Relaxed structures from a DFT study of Mg on Si's site at the 30° Shockley partial in Si (Fd-3m)

They can include metastable forms and reference structures, such as a clean host or a free molecule. Learned potentials proposed many of the starting structures, and made any amorphous part.

The defect in the perfect supercell (MgSi575, charge +1, net moment 3 μB), relaxed in r2SCAN:
576
Lattice="20.0042 -18.8602 0 20.0042 18.8602 0 0 0 15.3993" pbc="T T T"
Si 20.006 -16.5 0.001
Si 22.228 -15.717 0.001
Si 15.559 -13.355 0.001
Si 22.225 -13.36 0.001
Si 17.783 -12.572 0
Si 24.448 -12.576 0.001
Si 11.114 -10.215 -0.001
Si 17.781 -10.215 0
Si 24.445 -10.218 0.002
Si 13.336 -9.43 0
Si 20.004 -9.43 0
Si 26.671 -9.432 0.003
Si 13.336 -7.073 0
Si 20 -7.073 0
Si 26.638 -7.074 0.015
Si 8.892 -6.287 0
Si 15.558 -6.287 0
Si 22.222 -6.285 0.001
Si 28.86 -6.28 0.026
Si 8.892 -3.93 0
Si 15.558 -3.93 0
Si 22.223 -3.928 0
Si 28.886 -3.921 -0.002
Si 35.568 -3.921 0.007
Si 4.447 -3.143 0
Si 11.114 -3.145 0
Si 17.781 -3.145 0
Si 24.445 -3.141 0.001
Si 31.101 -3.109 0.026
Si 4.446 -0.787 0
Si 11.114 -0.788 0
Si 17.782 -0.788 0
Si 24.447 -0.784 0
Si 37.791 -0.78 0.002
Si 31.108 -0.75 0.016
Si 0.005 0.002 0.001
Si 6.669 -0.003 0
Si 13.336 -0.003 0
Si 20.003 -0.001 0
Si 26.669 0.004 0.001
Si 33.342 0.004 0.003
Si 6.667 2.354 0.001
Si 13.336 2.355 0
Si 20.004 2.357 0
Si 26.67 2.361 0
Si 33.342 2.364 0.001
Si 8.89 3.137 0.001
Si 15.56 3.137 0
Si 22.226 3.144 0
Si 28.892 3.148 0.001
Si 35.566 3.147 0.001
Si 8.888 5.494 0.002
Si 15.563 5.493 0.001
Si 22.228 5.501 0
Si 28.894 5.505 -0.001
Si 11.112 6.278 0.002
Si 17.784 6.283 0.001
Si 24.45 6.288 0
Si 31.118 6.287 0
Si 11.109 8.636 0.008
Si 17.788 8.64 0.001
Si 24.451 8.645 0
Si 13.346 9.387 0.014
Si 20.009 9.429 0
Si 26.673 9.431 0
Si 20.012 11.787 0
Si 26.674 11.788 0
Si 15.603 12.579 0.014
Si 22.233 12.574 -0.001
Si 22.229 14.931 0
Si 17.788 15.721 0.001
Si 13.451 11.707 0.18
Si 18.894 -15.715 1.926
Si 18.892 -13.358 1.926
Si 25.56 -13.362 1.926
Si 14.448 -12.571 1.926
Si 21.115 -12.574 1.926
Si 14.448 -10.214 1.925
Si 21.113 -10.217 1.926
Si 27.78 -10.221 1.928
Si 10.003 -9.43 1.924
Si 16.67 -9.429 1.925
Si 23.335 -9.431 1.927
Si 10.003 -7.073 1.924
Si 16.669 -7.072 1.925
Si 23.322 -7.074 1.93
Si 30.002 -7.08 1.929
Si 12.225 -6.287 1.924
Si 18.89 -6.287 1.925
Si 25.539 -6.283 1.939
Si 5.558 -3.929 1.925
Si 12.225 -3.93 1.924
Si 18.892 -3.93 1.925
Si 25.555 -3.926 1.927
Si 32.235 -3.921 1.929
Si 7.781 -3.145 1.925
Si 14.447 -3.145 1.924
Si 21.113 -3.143 1.925
Si 27.778 -3.139 1.928
Si 34.456 -3.137 1.929
Si 1.115 -0.784 1.926
Si 7.78 -0.788 1.925
Si 14.447 -0.788 1.925
Si 21.114 -0.786 1.925
Si 27.779 -0.78 1.927
Si 34.455 -0.779 1.928
Si 3.337 0.001 1.925
Si 10.002 -0.004 1.925
Si 16.67 -0.003 1.925
Si 23.336 0.001 1.925
Si 29.996 0.022 1.939
Si 36.678 0.004 1.926
Si 3.335 2.357 1.926
Si 10.002 2.353 1.926
Si 16.672 2.354 1.925
Si 23.337 2.358 1.925
Si 30.002 2.376 1.93
Si 36.676 2.361 1.926
Si 5.557 3.141 1.926
Si 12.224 3.137 1.926
Si 18.893 3.141 1.925
Si 25.559 3.145 1.925
Si 32.229 3.148 1.927
Si 12.225 5.493 1.927
Si 18.895 5.499 1.926
Si 25.561 5.502 1.925
Si 32.23 5.505 1.925
Si 7.778 6.282 1.926
Si 14.453 6.261 1.933
Si 21.117 6.286 1.925
Si 27.783 6.289 1.925
Si 14.461 8.614 1.944
Si 21.119 8.643 1.925
Si 27.784 8.646 1.924
Si 9.998 9.425 1.929
Si 16.675 9.427 1.924
Si 23.34 9.431 1.925
Si 16.704 11.786 1.944
Si 23.342 11.787 1.925
Si 18.919 12.577 1.933
Si 25.564 12.574 1.924
Si 18.9 14.934 1.927
Si 21.122 15.72 1.925
Si 32.222 -6.281 1.954
Si 11.114 -10.214 3.85
Si 17.78 -10.216 3.85
Si 13.336 -9.429 3.85
Si 13.335 -7.072 3.849
Si 8.893 -6.287 3.849
Si 15.557 -6.287 3.849
Si 8.892 -3.93 3.849
Si 15.558 -3.93 3.849
Si 28.894 -3.928 3.849
Si 4.449 -3.142 3.85
Si 11.114 -3.145 3.85
Si 17.78 -3.145 3.849
Si 11.114 -0.788 3.85
Si 17.782 -0.789 3.849
Si 6.67 -0.001 3.85
Si 13.336 -0.004 3.85
Si 20.003 -0.001 3.85
Si 20.005 2.356 3.85
Si 22.226 3.144 3.849
Si 22.228 5.501 3.849
Si 24.45 6.288 3.849
Si 24.451 8.644 3.849
Si 13.334 9.426 3.849
Si 26.673 9.432 3.849
Si 26.675 11.788 3.848
Si 15.562 12.578 3.849
Si 20.005 -16.501 3.85
Si 22.228 -15.717 3.85
Si 15.559 -13.357 3.85
Si 22.226 -13.36 3.85
Si 17.781 -12.573 3.85
Si 24.449 -12.575 3.85
Si 24.447 -10.218 3.851
Si 20.002 -9.43 3.85
Si 26.669 -9.431 3.851
Si 19.997 -7.073 3.852
Si 26.667 -7.074 3.851
Si 22.217 -6.285 3.854
Si 28.889 -6.286 3.851
Si 22.224 -3.929 3.851
Si 35.568 -3.925 3.852
Si 24.445 -3.14 3.852
Si 31.115 -3.138 3.851
Si 4.447 -0.786 3.85
Si 24.446 -0.783 3.851
Si 31.117 -0.779 3.851
Si 37.789 -0.783 3.85
Si 0.003 0.002 3.85
Si 26.668 0.003 3.852
Si 33.34 0.004 3.851
Si 6.668 2.356 3.85
Si 13.336 2.353 3.851
Si 26.67 2.361 3.85
Si 33.341 2.362 3.851
Si 8.891 3.14 3.85
Si 15.561 3.132 3.853
Si 35.564 3.146 3.85
Si 28.89 3.153 3.854
Si 8.89 5.497 3.851
Si 15.566 5.487 3.858
Si 28.893 5.509 3.851
Si 11.113 6.282 3.851
Si 17.784 6.283 3.851
Si 31.117 6.289 3.85
Si 11.112 8.639 3.852
Si 17.786 8.642 3.852
Si 20.008 9.43 3.851
Si 13.342 11.785 3.87
Si 20.02 11.786 3.857
Si 22.239 12.576 3.853
Si 22.231 14.932 3.85
Si 17.786 15.72 3.85
Si 18.894 -15.716 5.775
Si 18.893 -13.359 5.775
Si 25.56 -13.361 5.775
Si 14.447 -12.572 5.775
Si 21.115 -12.574 5.775
Si 14.447 -10.215 5.775
Si 21.114 -10.217 5.775
Si 27.781 -10.219 5.774
Si 10.003 -9.429 5.774
Si 16.669 -9.43 5.775
Si 23.335 -9.431 5.775
Si 10.003 -7.072 5.774
Si 16.666 -7.073 5.775
Si 23.334 -7.073 5.774
Si 30.003 -7.074 5.774
Si 12.225 -6.287 5.775
Si 18.886 -6.287 5.775
Si 25.556 -6.286 5.774
Si 32.222 -6.281 5.774
Si 5.56 -3.929 5.775
Si 12.225 -3.93 5.775
Si 18.891 -3.93 5.775
Si 25.559 -3.928 5.774
Si 32.23 -3.924 5.774
Si 7.782 -3.144 5.775
Si 14.447 -3.146 5.775
Si 21.112 -3.142 5.774
Si 27.782 -3.142 5.774
Si 34.453 -3.14 5.775
Si 1.114 -0.784 5.774
Si 7.781 -0.787 5.775
Si 14.447 -0.789 5.775
Si 21.113 -0.785 5.775
Si 27.782 -0.784 5.774
Si 34.453 -0.782 5.775
Si 3.337 0 5.775
Si 10.003 -0.003 5.775
Si 16.671 -0.008 5.775
Si 23.334 0.002 5.774
Si 30.003 0.005 5.774
Si 36.676 0.002 5.775
Si 16.674 2.348 5.775
Si 3.335 2.357 5.775
Si 10.002 2.355 5.775
Si 23.337 2.359 5.774
Si 30.006 2.363 5.774
Si 36.675 2.36 5.775
Si 5.557 3.142 5.775
Si 12.225 3.139 5.775
Si 18.894 3.141 5.775
Si 25.558 3.146 5.774
Si 32.228 3.147 5.774
Si 12.225 5.496 5.775
Si 18.897 5.498 5.775
Si 25.561 5.503 5.774
Si 32.229 5.504 5.774
Si 7.779 6.284 5.775
Si 14.447 6.28 5.775
Si 21.118 6.285 5.775
Si 27.781 6.293 5.774
Si 14.449 8.639 5.775
Si 21.12 8.642 5.775
Si 27.784 8.649 5.774
Si 10 9.428 5.774
Si 16.67 9.431 5.775
Si 23.342 9.43 5.775
Si 16.676 11.788 5.775
Si 23.349 11.787 5.774
Si 18.899 12.576 5.775
Si 25.569 12.575 5.775
Si 18.898 14.933 5.775
Si 21.12 15.719 5.775
Si 20.005 -16.501 7.699
Si 22.228 -15.717 7.699
Si 15.559 -13.357 7.699
Si 22.226 -13.36 7.699
Si 17.782 -12.573 7.699
Si 24.449 -12.575 7.699
Si 11.114 -10.214 7.7
Si 17.78 -10.216 7.699
Si 24.447 -10.218 7.698
Si 13.336 -9.429 7.7
Si 20.003 -9.43 7.699
Si 26.669 -9.431 7.698
Si 13.335 -7.072 7.7
Si 19.997 -7.073 7.698
Si 26.666 -7.074 7.697
Si 8.893 -6.287 7.7
Si 15.557 -6.287 7.7
Si 22.217 -6.285 7.694
Si 28.889 -6.286 7.697
Si 8.892 -3.93 7.7
Si 15.558 -3.93 7.7
Si 22.223 -3.928 7.699
Si 28.894 -3.928 7.7
Si 35.568 -3.925 7.697
Si 4.449 -3.142 7.699
Si 11.114 -3.145 7.7
Si 17.78 -3.145 7.7
Si 24.445 -3.14 7.697
Si 31.115 -3.137 7.698
Si 4.448 -0.785 7.699
Si 11.114 -0.788 7.699
Si 17.782 -0.789 7.701
Si 24.446 -0.783 7.698
Si 31.117 -0.779 7.698
Si 37.789 -0.783 7.699
Si 0.003 0.002 7.699
Si 6.67 -0.001 7.699
Si 13.336 -0.004 7.7
Si 20.003 -0.001 7.7
Si 26.668 0.003 7.697
Si 33.34 0.005 7.698
Si 6.668 2.356 7.699
Si 13.336 2.353 7.699
Si 20.005 2.356 7.7
Si 26.67 2.361 7.699
Si 33.341 2.362 7.699
Si 8.891 3.14 7.699
Si 15.561 3.131 7.697
Si 22.226 3.144 7.7
Si 35.564 3.146 7.699
Si 28.89 3.153 7.694
Si 8.89 5.497 7.699
Si 15.566 5.487 7.692
Si 22.228 5.5 7.7
Si 28.894 5.509 7.698
Si 11.113 6.281 7.699
Si 17.784 6.283 7.699
Si 24.45 6.288 7.7
Si 31.117 6.289 7.699
Si 11.112 8.639 7.697
Si 17.786 8.642 7.698
Si 24.452 8.644 7.7
Si 13.334 9.426 7.7
Si 20.008 9.43 7.699
Si 26.673 9.432 7.7
Si 13.341 11.784 7.68
Si 20.019 11.786 7.692
Si 26.676 11.789 7.701
Si 15.562 12.578 7.7
Si 22.239 12.576 7.697
Si 22.231 14.932 7.699
Si 17.786 15.72 7.699
Si 18.895 -15.715 9.624
Si 18.892 -13.358 9.624
Si 25.56 -13.362 9.623
Si 14.448 -12.571 9.624
Si 21.115 -12.574 9.624
Si 14.448 -10.214 9.624
Si 21.113 -10.217 9.624
Si 27.779 -10.221 9.621
Si 10.003 -9.43 9.625
Si 16.671 -9.429 9.624
Si 23.335 -9.431 9.622
Si 10.003 -7.072 9.625
Si 16.669 -7.072 9.625
Si 23.321 -7.074 9.619
Si 30.001 -7.08 9.619
Si 12.225 -6.287 9.625
Si 18.891 -6.287 9.624
Si 25.538 -6.283 9.609
Si 32.22 -6.28 9.594
Si 5.558 -3.929 9.624
Si 12.225 -3.93 9.625
Si 18.892 -3.93 9.625
Si 25.555 -3.926 9.622
Si 32.234 -3.92 9.621
Si 7.781 -3.145 9.624
Si 14.447 -3.145 9.625
Si 21.113 -3.143 9.624
Si 27.778 -3.138 9.621
Si 34.456 -3.137 9.62
Si 1.115 -0.784 9.623
Si 7.78 -0.788 9.624
Si 14.447 -0.788 9.625
Si 21.114 -0.786 9.624
Si 27.779 -0.78 9.622
Si 34.455 -0.779 9.622
Si 3.337 0.001 9.624
Si 10.002 -0.004 9.624
Si 16.67 -0.003 9.625
Si 23.336 0.001 9.624
Si 29.996 0.022 9.61
Si 36.678 0.004 9.623
Si 3.335 2.357 9.624
Si 10.002 2.353 9.624
Si 16.672 2.354 9.625
Si 23.337 2.358 9.624
Si 30.002 2.376 9.619
Si 36.676 2.361 9.623
Si 5.557 3.141 9.624
Si 12.224 3.136 9.624
Si 18.893 3.141 9.624
Si 25.559 3.145 9.624
Si 32.229 3.148 9.623
Si 12.225 5.493 9.622
Si 18.895 5.499 9.624
Si 25.561 5.502 9.624
Si 32.23 5.505 9.624
Si 7.778 6.282 9.623
Si 14.453 6.261 9.617
Si 21.117 6.286 9.624
Si 27.783 6.289 9.624
Si 14.461 8.613 9.606
Si 21.119 8.643 9.624
Si 27.784 8.646 9.625
Si 9.998 9.424 9.62
Si 16.674 9.427 9.626
Si 23.34 9.431 9.624
Si 16.703 11.786 9.607
Si 23.342 11.787 9.624
Si 18.919 12.577 9.617
Si 25.564 12.574 9.625
Si 18.9 14.934 9.623
Si 21.122 15.72 9.624
Si 13.45 11.704 11.365
Si 20.006 -16.5 11.549
Si 22.229 -15.717 11.549
Si 15.559 -13.355 11.549
Si 22.225 -13.36 11.549
Si 17.783 -12.572 11.549
Si 24.448 -12.576 11.548
Si 11.114 -10.215 11.55
Si 17.781 -10.215 11.549
Si 24.445 -10.218 11.548
Si 13.336 -9.43 11.549
Si 20.005 -9.429 11.549
Si 26.67 -9.432 11.546
Si 13.336 -7.072 11.549
Si 20 -7.073 11.55
Si 26.636 -7.074 11.533
Si 8.892 -6.287 11.549
Si 15.558 -6.287 11.55
Si 22.222 -6.285 11.549
Si 28.858 -6.28 11.521
Si 8.892 -3.93 11.549
Si 15.558 -3.93 11.549
Si 22.223 -3.928 11.549
Si 28.885 -3.92 11.55
Si 35.567 -3.921 11.543
Si 4.448 -3.143 11.549
Si 11.114 -3.145 11.549
Si 17.781 -3.145 11.549
Si 24.445 -3.141 11.548
Si 31.101 -3.109 11.524
Si 4.446 -0.786 11.549
Si 11.114 -0.788 11.549
Si 17.782 -0.788 11.55
Si 24.447 -0.784 11.549
Si 37.791 -0.781 11.548
Si 31.108 -0.75 11.534
Si 0.005 0.002 11.548
Si 6.669 -0.003 11.549
Si 13.336 -0.003 11.55
Si 20.003 -0.001 11.549
Si 26.669 0.004 11.548
Si 33.342 0.004 11.546
Si 6.667 2.354 11.549
Si 13.336 2.355 11.55
Si 20.005 2.357 11.549
Si 26.67 2.361 11.549
Si 33.342 2.364 11.548
Si 8.89 3.137 11.549
Si 15.56 3.137 11.55
Si 22.226 3.144 11.549
Si 28.892 3.148 11.549
Si 35.566 3.147 11.548
Si 8.888 5.494 11.548
Si 15.563 5.493 11.549
Si 22.228 5.501 11.549
Si 28.894 5.505 11.55
Si 11.112 6.278 11.548
Si 17.784 6.283 11.549
Si 24.45 6.288 11.549
Si 31.118 6.288 11.549
Si 11.108 8.636 11.541
Si 17.788 8.64 11.549
Si 24.451 8.645 11.549
Si 13.345 9.384 11.536
Si 20.009 9.429 11.549
Si 26.673 9.431 11.549
Si 20.012 11.786 11.549
Si 26.674 11.788 11.549
Si 15.601 12.58 11.537
Si 22.233 12.574 11.549
Si 22.229 14.931 11.549
Si 17.788 15.721 11.548
Si 18.901 -15.709 13.474
Si 18.896 -13.353 13.474
Si 25.549 -13.371 13.474
Si 14.448 -12.573 13.474
Si 21.119 -12.571 13.474
Si 14.447 -10.215 13.474
Si 21.116 -10.214 13.474
Si 27.759 -10.245 13.474
Si 10.002 -9.43 13.474
Si 16.67 -9.43 13.474
Si 23.34 -9.429 13.474
Si 29.782 -7.152 13.471
Si 10.003 -7.072 13.474
Si 16.668 -7.073 13.474
Si 23.332 -7.072 13.474
Si 12.225 -6.287 13.474
Si 18.89 -6.287 13.474
Si 25.556 -6.283 13.474
Mg 32.223 -6.284 13.475
Si 5.558 -3.929 13.474
Si 12.225 -3.93 13.474
Si 18.891 -3.93 13.474
Si 25.554 -3.926 13.474
Si 32.228 -3.698 13.475
Si 7.781 -3.144 13.474
Si 14.447 -3.145 13.474
Si 21.113 -3.143 13.474
Si 27.775 -3.137 13.474
Si 34.482 -3.111 13.475
Si 1.112 -0.786 13.474
Si 7.78 -0.787 13.474
Si 14.448 -0.788 13.474
Si 21.114 -0.786 13.474
Si 27.779 -0.779 13.474
Si 34.471 -0.751 13.474
Si 3.335 -0.003 13.474
Si 10.003 -0.003 13.474
Si 16.67 -0.004 13.474
Si 23.336 0.001 13.474
Si 30.002 0.004 13.474
Si 36.694 0.02 13.474
Si 3.33 2.353 13.474
Si 10.002 2.355 13.474
Si 16.672 2.353 13.475
Si 23.337 2.359 13.474
Si 30.004 2.365 13.474
Si 36.682 2.374 13.474
Si 5.553 3.134 13.474
Si 12.225 3.14 13.475
Si 18.893 3.141 13.474
Si 25.559 3.146 13.474
Si 32.229 3.144 13.474
Si 12.225 5.498 13.475
Si 18.895 5.498 13.475
Si 25.56 5.503 13.474
Si 32.229 5.503 13.474
Si 7.769 6.262 13.474
Si 14.45 6.277 13.475
Si 21.117 6.286 13.474
Si 27.782 6.29 13.474
Si 14.459 8.634 13.475
Si 21.119 8.643 13.474
Si 27.784 8.646 13.474
Si 9.984 9.388 13.474
Si 16.679 9.424 13.474
Si 23.341 9.43 13.474
Si 16.682 11.78 13.475
Si 23.343 11.788 13.474
Si 18.902 12.574 13.474
Si 25.564 12.574 13.474
Si 18.895 14.931 13.474
Si 21.118 15.717 13.474
